Relaxed structures from a DFT study of MeCHO adsorbed on bare RuO2(110)

They can include metastable forms and reference structures, such as a clean host or a free molecule. Learned potentials proposed many of the starting structures, and made any amorphous part.

A slab (C2H4O73Ru36, net moment 9.1 μB), relaxed in r2SCAN+rVV10 with the first 36 atoms held:
115
Lattice="11.253 0 0 -4.1649 10.4539 0 0 0 30" pbc="T T F"
O 0 0 5
O 8.683 1.742 5
O 6.114 3.484 5
O 3.544 5.227 5
O 0.975 6.969 5
O -1.594 8.711 5
O 2.367 0.725 6.229
Ru 4.341 0.871 6.229
Ru 9.967 0.871 6.229
O 6.316 1.017 6.229
O -0.202 2.467 6.229
Ru 1.772 2.613 6.229
Ru 7.398 2.613 6.229
O 3.747 2.759 6.229
O 8.481 4.21 6.229
Ru -0.797 4.356 6.229
Ru 4.829 4.356 6.229
O 1.177 4.501 6.229
O 5.911 5.952 6.229
Ru 2.26 6.098 6.229
Ru 7.886 6.098 6.229
O -1.392 6.244 6.229
O 3.342 7.694 6.229
Ru -0.31 7.84 6.229
Ru 5.316 7.84 6.229
O 7.29 7.986 6.229
O 0.773 9.436 6.229
Ru -2.879 9.582 6.229
Ru 2.747 9.582 6.229
O 4.721 9.728 6.229
O 0 0 7.457
O 8.683 1.742 7.457
O 6.114 3.484 7.457
O 3.544 5.227 7.457
O 0.975 6.969 7.457
O -1.594 8.711 7.457
O 4.331 0.856 8.105
O 1.768 2.6 8.103
O -0.807 4.35 8.1
O 7.882 6.091 8.102
O 5.314 7.827 8.099
O 2.736 9.573 8.102
Ru 5.605 0 9.338
Ru 3.065 1.722 9.338
Ru 0.48 3.481 9.319
Ru 9.166 5.22 9.329
Ru 6.598 6.962 9.329
Ru 4.031 8.703 9.317
O 1.97 0.137 9.4
O 6.699 1.589 9.359
Ru 8.672 1.734 9.411
O -0.604 1.883 9.39
O 4.136 3.327 9.358
Ru 6.107 3.474 9.414
O 8.082 3.624 9.386
O 1.567 5.071 9.363
Ru 3.542 5.213 9.411
O 5.516 5.364 9.385
O -1.004 6.812 9.374
Ru 0.97 6.957 9.414
O 2.947 7.104 9.392
O 7.675 8.558 9.375
Ru -1.602 8.7 9.425
O 0.373 8.85 9.399
O 5.106 10.302 9.359
Ru 7.078 10.446 9.411
O 1.772 2.624 10.545
O 2.762 9.589 10.541
O 4.367 0.911 10.616
O -0.8 4.357 10.575
O 7.884 6.095 10.574
O 5.319 7.838 10.573
O 8.636 1.715 11.338
O 6.088 3.444 11.342
O 3.539 5.169 11.337
O 0.962 6.894 11.347
O -1.627 8.662 11.344
O 7.021 10.424 11.341
Ru 1.747 2.589 12.386
Ru -0.82 4.342 12.43
Ru 7.87 6.072 12.425
Ru 5.31 7.814 12.427
O 0.794 9.368 12.42
Ru 2.735 9.547 12.382
O 2.305 0.715 12.455
Ru 4.294 0.797 12.568
O -0.217 2.473 12.581
O 8.469 4.206 12.617
O 1.153 4.45 12.645
O 5.914 5.939 12.614
O 3.351 7.68 12.578
Ru -0.283 7.809 12.594
Ru -2.924 9.587 12.582
O 6.281 0.943 12.664
Ru 9.925 0.867 12.676
Ru 7.364 2.576 12.673
O 3.694 2.697 12.671
Ru 4.81 4.308 12.674
Ru 2.273 6.051 12.674
O -1.421 6.227 12.675
O 7.282 7.95 12.66
O 4.684 9.687 12.651
O 11.214 0.035 13.751
O 8.662 1.749 13.805
O 6.093 3.451 13.8
O 3.561 5.207 13.805
O 1.029 6.939 13.753
O -1.483 8.919 13.867
O 4.055 0.342 14.419
C -1.007 9.829 14.884
H -1.917 10.34 15.235
H 0.491 8.468 15.579
C -0.349 9.031 15.986
H -1.068 8.338 16.422
H 0.015 9.712 16.755

A slab (C2H4O73Ru36, net moment 10.2 μB), relaxed in r2SCAN+rVV10 with the first 36 atoms held:
115
Lattice="11.253 0 0 -4.1649 10.4539 0 0 0 30" pbc="T T F"
O 0 0 5
O 8.683 1.742 5
O 6.114 3.484 5
O 3.544 5.227 5
O 0.975 6.969 5
O -1.594 8.711 5
O 2.367 0.725 6.229
Ru 4.341 0.871 6.229
Ru 9.967 0.871 6.229
O 6.316 1.017 6.229
O -0.202 2.467 6.229
Ru 1.772 2.613 6.229
Ru 7.398 2.613 6.229
O 3.747 2.759 6.229
O 8.481 4.21 6.229
Ru -0.797 4.356 6.229
Ru 4.829 4.356 6.229
O 1.177 4.501 6.229
O 5.911 5.952 6.229
Ru 2.26 6.098 6.229
Ru 7.886 6.098 6.229
O -1.392 6.244 6.229
O 3.342 7.694 6.229
Ru -0.31 7.84 6.229
Ru 5.316 7.84 6.229
O 7.29 7.986 6.229
O 0.773 9.436 6.229
Ru -2.879 9.582 6.229
Ru 2.747 9.582 6.229
O 4.721 9.728 6.229
O 0 0 7.457
O 8.683 1.742 7.457
O 6.114 3.484 7.457
O 3.544 5.227 7.457
O 0.975 6.969 7.457
O -1.594 8.711 7.457
O 4.344 0.872 8.099
O 1.771 2.616 8.104
O -0.796 4.358 8.103
O 7.89 6.1 8.103
O 5.316 7.843 8.099
O 2.748 9.584 8.101
Ru 5.628 0.002 9.325
Ru 3.058 1.743 9.319
Ru 0.479 3.493 9.335
Ru -2.071 5.221 9.334
Ru 6.602 6.971 9.319
Ru 4.033 8.713 9.325
Ru 0.002 0.002 9.416
O 1.976 0.147 9.374
O 6.709 1.598 9.382
Ru 8.684 1.744 9.418
O -0.596 1.891 9.379
O 4.141 3.34 9.379
Ru 6.115 3.487 9.416
O 8.09 3.631 9.378
O 1.57 5.084 9.383
Ru 3.546 5.229 9.415
O 5.52 5.374 9.375
O -0.997 6.824 9.383
Ru 0.977 6.972 9.416
O 2.952 7.117 9.378
O 7.684 8.568 9.378
Ru -1.594 8.713 9.414
O 0.38 8.86 9.379
O 5.115 10.309 9.382
O 4.342 0.872 10.566
O 1.771 2.611 10.552
O -0.804 4.35 10.594
O 7.889 6.098 10.55
O 5.317 7.842 10.566
O 2.747 9.584 10.566
O 0.006 0.003 11.344
O 8.685 1.747 11.345
O 6.115 3.491 11.344
O 3.556 5.235 11.343
O 0.984 6.981 11.342
O -1.595 8.723 11.342
Ru 4.345 0.875 12.417
Ru 1.778 2.616 12.401
Ru 7.88 6.103 12.399
Ru 5.314 7.848 12.418
Ru 2.75 9.589 12.416
Ru -0.792 4.36 12.491
O 2.382 0.746 12.624
O 6.308 1.003 12.617
O -0.176 2.482 12.594
O 3.737 2.745 12.613
O 8.482 4.243 12.607
O 1.19 4.48 12.556
O 5.925 5.976 12.619
O -1.413 6.242 12.577
O 3.353 7.718 12.629
Ru -0.311 7.848 12.64
O 7.276 7.972 12.613
O 0.789 9.46 12.619
O 4.709 9.719 12.619
Ru 9.977 0.882 12.66
Ru 7.404 2.624 12.662
Ru 4.833 4.358 12.667
Ru 2.265 6.092 12.653
Ru -2.881 9.587 12.667
O 8.693 1.759 13.775
O 6.113 3.487 13.785
O 3.547 5.226 13.782
O 0.962 6.953 13.776
O -1.599 8.702 13.78
O -4.164 10.453 13.783
O -0.604 4.388 14.589
H -1.222 6.283 14.902
C -0.736 5.382 15.299
C -0.26 5.413 16.693
H 0.505 6.195 16.754
H 0.151 4.455 17.001
H -1.072 5.728 17.352

A slab (C2H4O73Ru36, net moment 4.7 μB), relaxed in rev-vdW-DF2 with the first 36 atoms held:
115
Lattice="11.316 0 0 -4.1882 10.5124 0 0 0 30.168" pbc="T T F"
O 0 0 5.028
O 8.732 1.752 5.028
O 6.148 3.503 5.028
O 3.564 5.256 5.028
O 0.981 7.008 5.028
O -1.603 8.76 5.028
O 2.38 0.729 6.264
Ru 4.365 0.876 6.264
Ru 10.023 0.876 6.264
O 6.351 1.023 6.264
O -0.203 2.481 6.264
Ru 1.782 2.628 6.264
Ru 7.439 2.628 6.264
O 3.768 2.775 6.264
O 8.528 4.234 6.264
Ru -0.802 4.38 6.264
Ru 4.856 4.38 6.264
O 1.184 4.526 6.264
O 5.944 5.985 6.264
Ru 2.273 6.132 6.264
Ru 7.93 6.132 6.264
O -1.4 6.279 6.264
O 3.361 7.737 6.264
Ru -0.312 7.884 6.264
Ru 5.346 7.884 6.264
O 7.331 8.031 6.264
O 0.777 9.489 6.264
Ru -2.895 9.636 6.264
Ru 2.762 9.636 6.264
O 4.747 9.783 6.264
O 0 0 7.499
O 8.732 1.752 7.499
O 6.148 3.503 7.499
O 3.564 5.256 7.499
O 0.981 7.008 7.499
O -1.603 8.76 7.499
O 4.354 0.861 8.162
O 1.775 2.617 8.163
O -0.811 4.368 8.158
O 7.923 6.12 8.159
O 5.34 7.868 8.157
O 2.752 9.624 8.16
Ru 5.638 0.002 9.383
O 1.976 0.129 9.444
O 6.743 1.606 9.414
Ru 3.08 1.732 9.386
O -0.61 1.879 9.445
O 4.162 3.353 9.415
Ru 0.483 3.497 9.374
O 8.121 3.633 9.442
O 1.576 5.108 9.416
Ru 9.216 5.245 9.377
O 5.537 5.384 9.442
O -1.01 6.857 9.418
Ru 6.632 6.998 9.377
O 2.951 7.138 9.448
O 7.726 8.608 9.418
Ru -1.611 8.748 9.45
Ru 4.052 8.75 9.367
O 0.369 8.893 9.443
O 5.142 10.362 9.409
Ru 8.723 1.741 9.452
Ru 6.141 3.494 9.459
Ru 3.557 5.243 9.453
Ru 0.969 6.998 9.458
Ru 7.121 10.499 9.455
O 4.387 0.911 10.65
O 1.784 2.629 10.589
O -0.808 4.38 10.612
O 7.925 6.123 10.607
O 5.349 7.88 10.609
O 2.772 9.646 10.576
O 8.693 1.711 11.383
O 6.119 3.461 11.39
O 3.541 5.2 11.385
O 0.952 6.936 11.399
O -1.636 8.717 11.381
O 7.067 10.469 11.392
O 0.788 9.432 12.431
Ru 2.74 9.594 12.442
O 2.333 0.716 12.512
Ru 1.752 2.592 12.459
Ru -0.834 4.36 12.495
Ru 7.907 6.094 12.479
Ru 5.333 7.846 12.492
Ru 4.316 0.797 12.607
O -0.216 2.483 12.596
O 8.516 4.218 12.625
O 5.936 5.97 12.621
O 3.361 7.726 12.591
Ru -2.922 9.616 12.646
O 6.305 0.936 12.67
Ru 9.987 0.855 12.697
Ru 7.409 2.571 12.701
O 3.713 2.69 12.686
Ru 4.82 4.33 12.702
O 1.141 4.468 12.661
Ru 2.262 6.089 12.697
O -1.444 6.253 12.683
Ru -0.311 7.869 12.662
O 7.315 7.972 12.663
O 4.708 9.722 12.665
O 7.117 10.506 13.744
O 8.731 1.748 13.817
O 6.123 3.462 13.769
O 3.559 5.25 13.813
O 0.985 7 13.755
O -1.512 8.946 13.981
O 4.145 0.267 14.482
C -1.018 9.913 14.97
H -1.931 10.482 15.247
H 0.375 8.508 15.821
C -0.462 9.139 16.151
H -1.246 8.505 16.589
H -0.101 9.846 16.909

A slab (C2H4O73Ru36, net moment 6.8 μB), relaxed in vdW-DF2 with the first 36 atoms held:
115
Lattice="11.6063 0 0 -4.2956 10.7821 0 0 0 30.942" pbc="T T F"
O 0 0 5.157
O 8.956 1.797 5.157
O 6.306 3.593 5.157
O 3.655 5.391 5.157
O 1.006 7.188 5.157
O -1.644 8.985 5.157
O 2.441 0.748 6.425
Ru 4.477 0.898 6.425
Ru 10.28 0.898 6.425
O 6.514 1.049 6.425
O -0.208 2.545 6.425
Ru 1.828 2.695 6.425
Ru 7.63 2.695 6.425
O 3.865 2.846 6.425
O 8.747 4.342 6.425
Ru -0.822 4.493 6.425
Ru 4.981 4.493 6.425
O 1.214 4.642 6.425
O 6.097 6.139 6.425
Ru 2.331 6.29 6.425
Ru 8.134 6.29 6.425
O -1.436 6.44 6.425
O 3.447 7.936 6.425
Ru -0.32 8.086 6.425
Ru 5.483 8.086 6.425
O 7.519 8.237 6.425
O 0.797 9.732 6.425
Ru -2.969 9.883 6.425
Ru 2.833 9.883 6.425
O 4.869 10.034 6.425
O 0 0 7.691
O 8.956 1.797 7.691
O 6.306 3.593 7.691
O 3.655 5.391 7.691
O 1.006 7.188 7.691
O -1.644 8.985 7.691
O 4.468 0.885 8.375
O 1.822 2.685 8.371
O -0.83 4.486 8.368
O 8.129 6.281 8.37
O 5.48 8.075 8.367
O 2.824 9.873 8.369
Ru 5.783 0.003 9.631
Ru 3.162 1.779 9.634
Ru 0.497 3.59 9.615
Ru 9.454 5.385 9.624
Ru 6.805 7.181 9.624
Ru 4.158 8.979 9.611
O 2.032 0.137 9.69
O 6.914 1.646 9.659
Ru 8.947 1.789 9.697
O -0.623 1.936 9.681
O 4.27 3.438 9.66
Ru 6.3 3.586 9.701
O 8.333 3.733 9.682
O 1.619 5.237 9.656
Ru 3.652 5.38 9.698
O 5.685 5.528 9.682
O -1.034 7.034 9.667
Ru 1 7.178 9.697
O 3.035 7.326 9.684
O 7.923 8.83 9.667
Ru -1.651 8.975 9.706
O 0.382 9.126 9.689
O 5.271 10.63 9.652
Ru 7.303 10.774 9.694
O 4.501 0.936 10.936
O 1.829 2.703 10.868
O -0.826 4.495 10.895
O 8.131 6.286 10.893
O 5.487 8.084 10.893
O 2.846 9.892 10.86
O 8.921 1.766 11.674
O 6.282 3.558 11.68
O 3.64 5.343 11.675
O 0.992 7.117 11.679
O -1.672 8.948 11.689
O 7.25 10.75 11.673
O 2.383 0.744 12.837
Ru 1.802 2.669 12.776
Ru -0.847 4.48 12.822
Ru 8.12 6.266 12.808
Ru 5.477 8.059 12.819
O 0.82 9.666 12.782
Ru 2.818 9.848 12.766
O -0.214 2.556 12.94
O 3.456 7.935 12.938
Ru 4.427 0.823 12.951
Ru 10.247 0.886 13.04
O 6.473 0.967 13.016
Ru 7.599 2.654 13.035
O 3.808 2.773 13.027
O 8.743 4.342 12.973
Ru 4.958 4.448 13.036
O 1.177 4.589 12.999
O 6.099 6.135 12.97
Ru 2.331 6.252 13.041
O -1.466 6.425 13.012
Ru -0.291 8.062 12.979
O 7.512 8.198 12.999
Ru -3.011 9.888 12.968
O 4.833 9.981 13
O 11.582 0.009 14.122
O 6.284 3.559 14.146
O 1.03 7.169 14.129
O 8.95 1.793 14.165
O 3.653 5.383 14.166
O -1.536 9.191 14.311
O 4.206 0.296 14.856
C -1.038 10.137 15.34
H -1.94 10.675 15.66
H 0.43 8.756 16.124
C -0.419 9.338 16.486
H -1.164 8.664 16.91
H -0.077 10.027 17.258
